Relaxed structures from a DFT study of a C dangling bond (backed by three Si) near the interface of SiO2 on the polar faces of 4H-SiC

They can include metastable forms and reference structures, such as a clean host or a free molecule. Learned potentials proposed many of the starting structures, and made any amorphous part.

A reaction's end (C91H8O63Si120, charge +1, net moment 1 μB), relaxed in r2SCAN:
282
Lattice="11.0972 0 0 -0.4268 11.089 0 -0.8096 0.6209 25.9901" pbc="T T T"
C 4.058 4.634 0.498
C 4.929 1.633 0.64
C 3.17 7.624 0.618
C 7.96 1.04 0.723
C 0.967 5.297 0.713
C 6.158 6.861 0.692
C 8.276 9.026 0.693
C 2.316 10.56 0.748
C 10.85 0.11 0.753
C 1.884 2.382 0.75
C 10.011 3.048 0.775
C 7.03 3.887 0.768
C 9.185 6.062 0.799
C 0.184 8.288 0.793
C 5.302 9.815 0.774
Si 3.623 2.899 1.225
Si 2.753 5.856 1.161
Si 6.59 2.174 1.338
Si 5.734 5.13 1.285
Si 7.85 7.325 1.343
Si 4.875 8.085 1.323
Si 1.896 8.82 1.333
Si 7.03 10.321 1.259
Si 1.457 0.66 1.369
Si 0.6 3.576 1.375
Si 8.734 4.314 1.38
Si -0.226 6.59 1.428
Si 9.98 9.501 1.368
Si 4.03 11.043 1.352
Si 9.632 1.363 1.486
C 2.749 5.841 3.118
C 6.594 2.148 3.227
C 3.619 2.896 3.156
C 5.728 5.109 3.188
C 7.877 7.316 3.226
C 4.878 8.07 3.209
C 1.905 8.804 3.224
C 7.034 10.31 3.183
C 4.034 11.034 3.233
C 1.468 0.667 3.252
C 9.601 1.386 3.322
C 0.618 3.607 3.254
C 8.735 4.354 3.254
C -0.222 6.57 3.28
C 10 9.519 3.251
Si 5.307 3.386 3.836
Si 2.339 4.125 3.815
Si 7.436 5.593 3.848
Si 4.447 6.34 3.817
Si 1.497 7.073 3.846
Si 6.589 8.571 3.83
Si 6.169 0.428 3.855
Si 3.183 1.178 3.85
Si 0.209 1.894 3.914
Si 8.297 2.631 3.883
Si 10.443 4.842 3.885
Si 9.58 7.805 3.883
Si 3.605 9.306 3.859
Si 0.618 10.026 3.874
Si 8.724 10.75 3.892
C 6.17 0.415 5.749
C 5.313 3.378 5.738
C 2.343 4.123 5.729
C 7.442 5.594 5.741
C 4.453 6.341 5.723
C 1.494 7.072 5.742
C 6.59 8.563 5.731
C 3.184 1.171 5.755
C 0.201 1.895 5.79
C 8.297 2.63 5.765
C 10.443 4.848 5.765
C 9.585 7.806 5.766
C 3.608 9.302 5.755
C 0.622 10.028 5.77
C 8.725 10.753 5.774
Si 1.483 0.666 6.402
Si 9.58 1.393 6.385
Si 6.587 2.135 6.376
Si 3.613 2.89 6.385
Si 0.64 3.626 6.38
Si 8.729 4.359 6.371
Si 5.73 5.108 6.359
Si 2.763 5.841 6.381
Si -0.215 6.576 6.371
Si 7.866 7.325 6.362
Si 4.885 8.064 6.37
Si 1.909 8.796 6.388
Si 10.012 9.53 6.398
Si 7.016 10.275 6.394
Si 4.038 11.024 6.389
C 8.731 4.358 8.249
C 5.726 5.112 8.243
C -0.212 6.583 8.247
C 7.862 7.333 8.238
C 1.479 0.671 8.292
C 9.577 1.392 8.259
C 6.581 2.127 8.26
C 3.613 2.886 8.285
C 0.644 3.629 8.26
C 2.759 5.843 8.279
C 4.887 8.065 8.265
C 1.907 8.798 8.279
C 10.011 9.536 8.282
C 7.014 10.28 8.286
C 4.035 11.021 8.286
Si 6.993 3.857 8.843
Si 9.164 6.114 8.833
Si 7.875 0.917 8.922
Si 4.884 1.651 8.944
Si 1.911 2.4 8.93
Si 10.04 3.106 8.858
Si 4.035 4.608 8.923
Si 1.055 5.346 8.917
Si 6.165 6.831 8.894
Si 3.19 7.565 8.922
Si 0.2 8.301 8.908
Si 8.298 9.046 8.909
Si 5.31 9.783 8.927
Si 2.333 10.522 8.921
Si -0.662 11.266 8.915
C 10.051 3.096 10.719
C 6.983 3.85 10.693
C 9.161 6.122 10.681
C 7.878 0.924 10.831
C 1.907 2.411 10.835
C 4.037 4.611 10.829
C 1.051 5.345 10.826
C 6.166 6.831 10.79
C 3.192 7.569 10.827
C 0.193 8.297 10.797
C 8.295 9.046 10.803
C 5.309 9.785 10.83
C 2.327 10.526 10.808
C -0.669 11.276 10.805
C 4.879 1.652 10.872
Si 8.728 4.359 11.116
Si 1.47 0.679 11.423
Si 5.769 5.096 11.403
Si -0.26 6.564 11.412
Si 7.879 7.303 11.403
Si 1.894 8.803 11.433
Si 10.011 9.546 11.411
Si 9.584 1.428 11.469
Si 6.603 2.167 11.465
Si 3.599 2.905 11.514
Si 0.602 3.625 11.472
Si 2.762 5.847 11.469
Si 4.899 8.063 11.478
Si 7.018 10.282 11.454
Si 4.02 11.001 11.492
C 8.741 4.336 12.839
C 1.477 0.678 13.276
C 5.816 5.08 13.281
C -0.286 6.535 13.312
C 7.901 7.271 13.297
C 1.877 8.797 13.305
C 10.016 9.559 13.278
C 7.021 10.28 13.34
C 9.585 1.453 13.443
C 6.619 2.177 13.395
C 0.565 3.627 13.421
C 2.783 5.86 13.372
C 4.92 8.055 13.417
C 4.019 10.98 13.41
C 3.583 2.922 13.472
Si 7.635 5.439 13.818
Si 8.354 2.88 13.902
Si 10.194 4.795 13.872
Si 4.554 6.3 13.942
Si 1.419 7.075 13.916
Si 9.595 7.818 13.869
Si 0.617 10.048 13.905
Si 8.728 10.779 13.95
Si 6.167 0.429 13.982
Si 3.163 1.148 13.979
Si 0.226 1.875 14.012
Si 5.347 3.414 13.981
Si 6.661 8.529 13.983
Si 2.245 4.198 14.062
Si 3.555 9.217 14.051
C 8.716 4.41 15.166
H 1.257 7.15 15.362
O 9.536 7.952 15.498
O 0.67 10.217 15.548
O 6.05 0.434 15.594
O 2.959 1.029 15.608
O 5.512 3.626 15.61
O 4.794 6.163 15.568
O 6.988 8.567 15.613
O 8.733 10.524 15.579
O 0.432 1.664 15.668
O 1.987 4.483 15.674
O 3.324 8.94 15.663
Si 1.533 0.549 16.243
Si 8.485 9.014 16.155
H 8.695 4.451 16.252
Si 5.184 4.914 16.542
H 10.399 1.755 17.118
Si 2.394 5.132 17.117
O 2.439 6.748 17.105
Si 3.077 8.244 17.129
Si 6.219 0.746 17.16
O 7.445 1.786 17.315
O 3.875 4.565 17.421
O 6.275 5.283 17.668
O 8.755 8.966 17.72
O 4.881 1.449 17.76
O 4.542 8.176 17.793
O 1.226 11.51 17.841
O 6.084 10.401 17.871
O 10.006 1.52 17.969
O 2.088 9.109 18.074
O 1.494 4.577 18.34
Si 8.598 2.155 18.39
O 8.724 3.777 18.513
Si 5.578 9.064 18.646
O 8.951 6.484 18.7
Si 8.39 7.987 18.953
Si 1.475 10.327 18.952
O 6.778 8.062 19.055
Si 4.556 2.213 19.159
O 2.993 2.6 19.288
Si 5.886 5.038 19.267
O 5.492 3.481 19.418
Si 8.706 5.078 19.484
O 0.057 10.019 19.649
Si 1.88 3.698 19.664
H 4.833 5.931 19.74
O 8.14 1.46 19.781
O 4.849 9.554 19.987
O 7.234 5.229 20.144
O 0.528 2.989 20.208
O 2.499 10.667 20.182
O 4.966 1.163 20.308
O 9.045 8.587 20.289
O 9.808 4.871 20.64
Si 4.053 10.762 20.68
Si 10.085 9.7 20.819
O 2.431 4.652 20.886
Si 8.66 1.173 21.278
Si -0.52 3.603 21.297
O 9.246 10.994 21.31
O 9.511 2.482 21.732
O 1.051 6.708 21.751
O -0.231 9.042 22.08
O 7.347 0.932 22.218
Si 1.645 5.254 22.174
O 4.514 10.66 22.233
O 0.402 4.228 22.502
Si 0.193 7.649 22.75
Si 5.619 11.52 23.066
O 9.963 6.805 23.196
O 2.524 5.52 23.512
O 5.22 1.567 23.837
O 1.137 7.922 24.048
O 8.827 4.464 24.096
O 4.106 3.702 24.219
O 9.766 2.033 24.313
O 5.082 5.987 24.309
O 3.937 8.181 24.263
O 6.684 8.24 24.276
O 2.393 10.119 24.33
O 8.709 10.373 24.327
O 6.156 10.649 24.309
O -0.001 11.234 24.326
O 2.615 1.589 24.362
Si 9.589 5.88 24.455
Si 3.677 5.179 24.596
Si 4.071 2.205 24.741
Si 5.322 7.512 24.809
Si 2.441 8.562 24.754
Si 7.316 9.669 24.825
Si 1.499 11.32 24.892
Si 9.632 11.625 24.875
Si 8.797 3.122 25.034
O 7.445 2.138 25.32
O -0.098 5.674 25.282
O 8.556 6.769 25.352
H 0.993 3.014 25.645
H 6.252 4.495 25.663
H -0.645 8.861 25.688
H 4.461 10.445 25.671

A reaction's end (C91H8O63Si120, charge +1, net moment 1 μB), relaxed in r2SCAN:
282
Lattice="11.0972 0 0 -0.4268 11.089 0 -0.8096 0.6209 25.9901" pbc="T T T"
H 0.305 0.975 0.182
C 4.064 4.63 0.5
C 4.934 1.629 0.643
C 3.175 7.615 0.62
C 10.849 0.17 0.713
C 7.945 1.039 0.729
C 0.974 5.294 0.71
C 6.163 6.864 0.688
C 8.295 9.042 0.671
C 10.012 3.042 0.758
C 7.034 3.888 0.767
C 9.189 6.067 0.795
C 0.203 8.286 0.776
C 5.311 9.809 0.773
C 2.329 10.54 0.762
C 1.907 2.361 0.935
Si 3.655 2.904 1.234
Si 2.757 5.844 1.168
Si 6.589 2.179 1.35
Si 5.742 5.13 1.291
Si 7.86 7.32 1.34
Si 4.881 8.079 1.329
Si 1.913 8.796 1.349
Si 10.005 9.469 1.344
Si 7.034 10.319 1.266
Si 0.598 3.584 1.376
Si 8.735 4.324 1.379
Si -0.221 6.577 1.425
Si 4.056 11.038 1.366
Si 1.578 0.637 1.487
Si 9.582 1.403 1.516
C 2.754 5.838 3.12
C 6.598 2.152 3.233
C 3.629 2.897 3.174
C 5.734 5.113 3.189
C 7.882 7.323 3.219
C 4.882 8.07 3.21
C 1.912 8.798 3.231
C 10.013 9.539 3.217
C 7.04 10.31 3.181
C 4.042 11.033 3.24
C 1.477 0.653 3.313
C 9.604 1.391 3.331
C 0.618 3.609 3.261
C 8.739 4.357 3.251
C -0.216 6.574 3.275
Si 2.345 4.125 3.827
Si 4.453 6.339 3.825
Si 6.594 8.57 3.836
Si 6.179 0.429 3.866
Si 3.211 1.181 3.885
Si 0.21 1.903 3.935
Si 8.296 2.64 3.898
Si 5.321 3.392 3.852
Si 10.444 4.849 3.893
Si 7.442 5.597 3.852
Si 1.503 7.064 3.854
Si 9.586 7.807 3.874
Si 3.615 9.301 3.872
Si 0.627 10.005 3.9
Si 8.727 10.751 3.895
C 5.319 3.382 5.746
C 2.346 4.124 5.734
C 7.447 5.598 5.739
C 4.457 6.343 5.726
C 1.498 7.071 5.745
C 6.594 8.566 5.731
C 6.176 0.417 5.753
C 3.192 1.172 5.771
C 0.204 1.898 5.798
C 8.301 2.634 5.77
C 10.446 4.852 5.767
C 9.59 7.814 5.755
C 3.611 9.303 5.76
C 0.624 10.023 5.78
C 8.731 10.754 5.771
Si 1.485 0.668 6.415
Si 9.581 1.396 6.395
Si 6.59 2.138 6.388
Si 3.619 2.896 6.399
Si 0.643 3.632 6.391
Si 8.731 4.364 6.38
Si 5.735 5.114 6.368
Si 2.767 5.843 6.389
Si -0.212 6.581 6.375
Si 7.869 7.33 6.364
Si 4.889 8.066 6.378
Si 1.914 8.794 6.4
Si 10.012 9.531 6.408
Si 7.02 10.277 6.401
Si 4.045 11.023 6.403
C 5.731 5.115 8.247
C -0.21 6.586 8.247
C 7.867 7.336 8.237
C 1.482 0.672 8.296
C 9.58 1.393 8.261
C 6.585 2.129 8.264
C 3.617 2.889 8.291
C 0.647 3.631 8.263
C 8.734 4.361 8.251
C 2.763 5.844 8.283
C 4.891 8.066 8.268
C 1.911 8.798 8.284
C 10.014 9.538 8.285
C 7.019 10.282 8.288
C 4.04 11.023 8.292
Si 6.996 3.861 8.848
Si 9.165 6.117 8.837
Si 7.877 0.92 8.927
Si 1.913 2.405 8.936
Si 10.041 3.11 8.861
Si 4.038 4.612 8.929
Si 1.056 5.35 8.921
Si 6.169 6.834 8.898
Si 3.193 7.568 8.927
Si 0.201 8.303 8.912
Si 8.3 9.048 8.914
Si 5.313 9.786 8.932
Si 2.335 10.525 8.927
Si -0.661 11.269 8.919
Si 4.886 1.655 8.951
C 10.052 3.099 10.719
C 6.987 3.852 10.697
C 9.164 6.123 10.683
C 7.88 0.925 10.833
C 1.909 2.413 10.837
C 4.04 4.613 10.832
C 1.053 5.347 10.827
C 6.169 6.833 10.793
C 3.195 7.571 10.83
C 0.195 8.299 10.799
C 8.298 9.048 10.805
C 5.312 9.787 10.833
C 2.329 10.527 10.811
C -0.666 11.278 10.807
C 4.882 1.654 10.875
Si 8.734 4.358 11.118
Si 1.474 0.679 11.423
Si 5.773 5.096 11.405
Si -0.256 6.565 11.413
Si 7.884 7.303 11.405
Si 1.898 8.803 11.433
Si 10.015 9.546 11.412
Si 9.588 1.43 11.467
Si 6.608 2.167 11.465
Si 3.603 2.905 11.513
Si 0.605 3.626 11.47
Si 2.766 5.848 11.469
Si 4.904 8.063 11.478
Si 7.022 10.282 11.455
Si 4.024 11.001 11.491
C 8.739 4.343 12.842
C 1.477 0.681 13.278
C 5.816 5.084 13.285
C -0.285 6.538 13.313
C 7.901 7.275 13.3
C 1.878 8.8 13.306
C 10.017 9.562 13.28
C 7.021 10.283 13.341
C 9.585 1.457 13.442
C 6.62 2.179 13.397
C 0.566 3.63 13.421
C 2.783 5.862 13.373
C 4.92 8.058 13.42
C 4.019 10.983 13.41
C 3.584 2.924 13.473
Si 7.637 5.442 13.818
Si 8.356 2.883 13.9
Si 10.196 4.797 13.87
Si 4.554 6.302 13.941
Si 1.421 7.077 13.913
Si 9.597 7.82 13.868
Si 0.618 10.049 13.902
Si 8.73 10.783 13.946
Si 6.168 0.43 13.977
Si 3.164 1.15 13.976
Si 0.226 1.878 14.007
Si 5.348 3.415 13.979
Si 6.662 8.531 13.982
Si 3.556 9.219 14.047
Si 2.247 4.198 14.057
C 8.72 4.411 15.167
H 1.259 7.151 15.36
O 9.538 7.956 15.499
O 0.671 10.218 15.549
O 6.045 0.433 15.592
O 2.96 1.032 15.608
O 5.508 3.625 15.611
O 4.788 6.165 15.571
O 6.988 8.572 15.615
O 8.734 10.53 15.579
O 0.43 1.667 15.668
O 1.992 4.481 15.674
O 3.321 8.945 15.663
Si 8.487 9.019 16.149
Si 1.533 0.552 16.236
H 8.7 4.453 16.252
Si 5.182 4.914 16.539
H 10.4 1.753 17.106
Si 2.395 5.132 17.112
O 2.436 6.748 17.109
Si 3.072 8.245 17.122
Si 6.214 0.749 17.153
O 7.439 1.791 17.309
O 3.876 4.567 17.427
O 6.272 5.281 17.669
O 8.754 8.975 17.718
O 4.88 1.452 17.764
O 4.535 8.178 17.792
O 1.222 11.513 17.837
O 6.08 10.408 17.873
O 10.006 1.528 17.961
O 2.081 9.106 18.076
O 1.494 4.579 18.339
Si 8.595 2.157 18.376
O 8.716 3.777 18.521
Si 5.574 9.066 18.636
O 8.948 6.491 18.7
Si 8.384 7.995 18.944
Si 1.47 10.329 18.944
O 6.773 8.066 19.05
Si 4.554 2.216 19.16
O 2.99 2.598 19.296
Si 5.878 5.04 19.265
O 5.488 3.483 19.432
Si 8.696 5.086 19.479
Si 1.878 3.699 19.658
H 4.826 5.933 19.742
O 0.051 10.03 19.653
O 8.138 1.448 19.766
O 4.847 9.553 19.983
O 7.227 5.237 20.144
O 0.522 2.993 20.203
O 2.493 10.667 20.179
O 4.961 1.163 20.313
O 9.033 8.599 20.286
O 9.8 4.883 20.637
Si 4.048 10.759 20.668
Si 10.078 9.705 20.814
O 2.425 4.648 20.889
Si 8.65 1.178 21.263
Si -0.529 3.611 21.282
O 9.244 11.001 21.331
O 9.5 2.489 21.719
O 1.053 6.71 21.753
O -0.242 9.043 22.08
O 7.34 0.941 22.217
Si 1.636 5.25 22.173
O 4.508 10.65 22.226
O 0.387 4.23 22.497
Si 0.187 7.648 22.744
Si 5.606 11.517 23.052
O 9.961 6.8 23.192
O 2.509 5.512 23.517
O 5.192 1.542 23.842
O 1.123 7.931 24.049
O 8.831 4.45 24.084
O 4.103 3.694 24.216
O 9.696 1.978 24.275
O 5.067 5.977 24.307
O 3.924 8.178 24.26
O 6.658 8.219 24.26
O 2.385 10.122 24.347
O 8.697 10.279 24.257
O 6.162 10.652 24.297
O -0.012 11.213 24.335
O 2.584 1.602 24.391
Si 9.593 5.872 24.451
Si 3.663 5.167 24.596
Si 4.058 2.203 24.747
Si 9.577 11.546 24.73
Si 5.301 7.497 24.809
Si 2.432 8.557 24.758
Si 7.284 9.634 24.807
Si 1.494 11.321 24.907
Si 8.764 3.114 25.017
O 7.421 2.137 25.323
O -0.096 5.651 25.275
O 8.551 6.759 25.339
H 6.246 4.496 25.663
H -0.609 8.839 25.672
H 4.464 10.446 25.671

A reaction's end (C91H8O63Si120, charge +1, net moment 1 μB), relaxed in HSE06:
282
Lattice="11.0972 0 0 -0.4268 11.089 0 -0.8096 0.6209 25.9901" pbc="T T T"
C 4.056 4.634 0.51
C 3.166 7.625 0.633
C 7.963 1.048 0.736
C 4.933 1.634 0.656
C 0.965 5.298 0.725
C 6.154 6.863 0.709
C 8.272 9.033 0.709
C 10.85 0.114 0.776
C 1.885 2.382 0.77
C 10.012 3.051 0.8
C 7.029 3.89 0.786
C 9.185 6.066 0.806
C 0.182 8.291 0.812
C 5.303 9.818 0.788
C 2.317 10.562 0.768
Si 3.626 2.899 1.239
Si 2.75 5.855 1.175
Si 5.732 5.131 1.298
Si 4.873 8.088 1.336
Si 1.895 8.822 1.349
Si 7.031 10.329 1.275
Si 1.457 0.663 1.388
Si 6.592 2.176 1.357
Si 0.603 3.578 1.393
Si 8.734 4.319 1.396
Si -0.227 6.59 1.444
Si 7.85 7.326 1.353
Si 9.978 9.503 1.383
Si 4.032 11.045 1.367
Si 9.632 1.365 1.506
C 2.749 5.842 3.128
C 6.594 2.15 3.242
C 3.62 2.897 3.167
C 5.726 5.111 3.199
C 7.876 7.318 3.236
C 4.877 8.072 3.22
C 1.905 8.805 3.237
C 7.034 10.313 3.195
C 4.035 11.036 3.247
C 1.468 0.668 3.268
C 9.602 1.388 3.34
C 0.619 3.608 3.27
C 8.735 4.357 3.268
C -0.221 6.571 3.294
C 9.999 9.521 3.265
Si 5.307 3.388 3.846
Si 2.34 4.126 3.825
Si 4.446 6.342 3.825
Si 6.589 8.574 3.836
Si 6.169 0.429 3.865
Si 3.183 1.18 3.86
Si 0.209 1.896 3.926
Si 8.296 2.634 3.894
Si 10.443 4.844 3.895
Si 7.435 5.595 3.856
Si 1.498 7.074 3.854
Si 9.579 7.806 3.892
Si 3.605 9.309 3.868
Si 0.618 10.027 3.884
Si 8.724 10.751 3.903
C 5.313 3.379 5.745
C 2.345 4.124 5.735
C 7.441 5.595 5.747
C 4.453 6.343 5.728
C 1.495 7.072 5.748
C 6.59 8.565 5.735
C 6.17 0.415 5.756
C 3.185 1.172 5.761
C 0.202 1.896 5.799
C 8.297 2.631 5.773
C 10.443 4.848 5.772
C 9.585 7.806 5.772
C 3.608 9.303 5.761
C 0.622 10.028 5.777
C 8.724 10.753 5.782
Si 1.484 0.666 6.406
Si 9.58 1.393 6.388
Si 6.587 2.135 6.379
Si 3.614 2.89 6.389
Si 0.642 3.627 6.383
Si 8.729 4.359 6.374
Si 5.73 5.109 6.361
Si 2.764 5.841 6.384
Si -0.214 6.576 6.372
Si 7.866 7.326 6.363
Si 4.886 8.065 6.372
Si 1.909 8.796 6.391
Si 10.013 9.53 6.401
Si 7.016 10.275 6.398
Si 4.038 11.024 6.393
C 8.731 4.358 8.249
C 5.725 5.113 8.242
C -0.21 6.583 8.246
C 7.861 7.334 8.236
C 1.48 0.671 8.293
C 9.577 1.391 8.258
C 6.58 2.126 8.26
C 3.614 2.886 8.286
C 0.646 3.629 8.259
C 2.76 5.843 8.279
C 4.887 8.065 8.264
C 1.908 8.798 8.28
C 10.012 9.536 8.283
C 7.014 10.28 8.287
C 4.035 11.022 8.287
Si 6.992 3.856 8.837
Si 9.165 6.115 8.826
Si 7.876 0.917 8.92
Si 4.884 1.65 8.945
Si 1.912 2.4 8.929
Si 10.043 3.104 8.853
Si 4.035 4.607 8.921
Si 1.056 5.346 8.915
Si 6.166 6.831 8.891
Si 3.191 7.565 8.92
Si 0.201 8.3 8.904
Si 8.298 9.045 8.906
Si 5.31 9.783 8.925
Si 2.334 10.522 8.919
Si -0.661 11.265 8.912
C 10.055 3.092 10.71
C 6.982 3.848 10.683
C 9.163 6.122 10.67
C 7.878 0.923 10.825
C 1.908 2.411 10.829
C 4.038 4.609 10.822
C 1.053 5.343 10.819
C 6.166 6.831 10.783
C 3.194 7.568 10.82
C 0.194 8.295 10.79
C 8.295 9.046 10.796
C 5.309 9.784 10.825
C 2.328 10.525 10.803
C -0.668 11.276 10.798
C 4.879 1.651 10.868
Si 8.728 4.358 11.093
Si 1.47 0.678 11.413
Si 5.77 5.095 11.392
Si -0.259 6.563 11.402
Si 7.88 7.301 11.392
Si 1.895 8.801 11.424
Si 10.012 9.544 11.4
Si 7.018 10.282 11.445
Si 9.585 1.427 11.462
Si 6.604 2.166 11.457
Si 3.6 2.904 11.508
Si 0.602 3.624 11.465
Si 2.763 5.846 11.46
Si 4.9 8.062 11.47
Si 4.02 11 11.487
C 8.743 4.334 12.814
C 1.477 0.677 13.264
C 5.82 5.08 13.266
C -0.285 6.53 13.296
C 7.902 7.266 13.28
C 1.878 8.795 13.292
C 10.017 9.556 13.263
C 7.02 10.279 13.328
C 9.583 1.451 13.43
C 6.621 2.177 13.382
C 0.564 3.625 13.408
C 2.786 5.858 13.358
C 4.92 8.054 13.404
C 4.019 10.978 13.404
C 3.583 2.922 13.462
Si 10.193 4.792 13.848
Si 7.639 5.435 13.794
Si 9.596 7.814 13.848
Si 8.355 2.881 13.878
Si 4.557 6.298 13.926
Si 1.42 7.072 13.899
Si 0.618 10.046 13.887
Si 8.729 10.773 13.934
Si 6.168 0.429 13.972
Si 3.16 1.147 13.967
Si 0.225 1.872 13.998
Si 5.349 3.416 13.966
Si 2.245 4.198 14.048
Si 6.665 8.525 13.964
Si 3.554 9.213 14.04
C 8.718 4.407 15.132
H 1.257 7.143 15.345
O 4.798 6.16 15.548
O 9.54 7.942 15.474
O 0.668 10.215 15.527
O 6.061 0.445 15.584
O 2.95 1.026 15.592
O 5.515 3.632 15.59
O 6.995 8.559 15.588
O 8.736 10.509 15.559
O 0.429 1.657 15.652
O 1.983 4.488 15.657
O 3.322 8.934 15.65
Si 8.489 9 16.131
Si 1.527 0.543 16.224
H 8.7 4.448 16.217
Si 5.183 4.914 16.523
H 10.399 1.778 17.1
Si 2.393 5.136 17.097
O 2.439 6.75 17.083
Si 3.071 8.245 17.117
Si 6.217 0.749 17.151
O 7.45 1.773 17.322
O 3.872 4.568 17.395
O 4.884 1.463 17.745
O 6.264 5.278 17.656
O 8.751 8.943 17.694
O 4.527 8.189 17.795
O 1.22 11.493 17.82
O 6.062 10.404 17.861
O 10.013 1.547 17.953
O 2.072 9.098 18.059
O 1.501 4.589 18.327
Si 8.602 2.159 18.387
O 8.709 3.781 18.504
Si 5.571 9.07 18.642
O 8.942 6.479 18.708
Si 8.384 7.984 18.939
Si 1.472 10.318 18.939
O 6.774 8.071 19.041
Si 4.546 2.218 19.143
O 2.986 2.607 19.272
Si 5.872 5.038 19.253
O 5.475 3.486 19.413
Si 8.69 5.072 19.484
Si 1.881 3.71 19.65
H 4.822 5.936 19.723
O 0.062 10.019 19.654
O 8.167 1.464 19.781
O 4.859 9.558 19.991
O 7.216 5.227 20.133
O 0.528 3.006 20.189
O 2.506 10.656 20.159
O 4.952 1.164 20.287
O 9.043 8.592 20.266
O 9.781 4.849 20.644
Si 4.053 10.766 20.669
Si 10.086 9.69 20.814
O 2.433 4.657 20.874
Si 8.672 1.165 21.279
Si -0.516 3.597 21.29
O 9.242 10.977 21.311
O 9.541 2.459 21.738
O 1.058 6.699 21.763
O -0.24 9.017 22.071
O 7.349 0.937 22.209
Si 1.653 5.245 22.171
O 4.515 10.681 22.221
O 0.411 4.22 22.487
Si 0.198 7.638 22.758
Si 5.623 11.528 23.06
O 9.975 6.794 23.219
O 2.532 5.495 23.51
O 5.225 1.566 23.845
O 1.145 7.923 24.048
O 8.828 4.465 24.129
O 4.124 3.702 24.244
O 9.757 2.034 24.338
O 5.076 5.995 24.326
O 3.934 8.188 24.285
O 6.679 8.245 24.304
O 6.164 10.652 24.297
O 2.625 1.589 24.384
O 2.383 10.121 24.351
O 8.712 10.378 24.358
O -0.001 11.251 24.351
Si 9.592 5.878 24.481
Si 3.678 5.175 24.607
Si 4.081 2.204 24.756
Si 5.316 7.517 24.829
Si 2.438 8.566 24.769
Si 7.313 9.677 24.84
Si 1.499 11.326 24.913
Si 9.632 11.63 24.9
Si 8.795 3.123 25.063
O -0.101 5.673 25.311
O 7.445 2.144 25.356
O 8.561 6.767 25.374
H 0.994 3.011 25.665
H 6.25 4.498 25.682
H -0.646 8.866 25.708
H 4.465 10.45 25.685
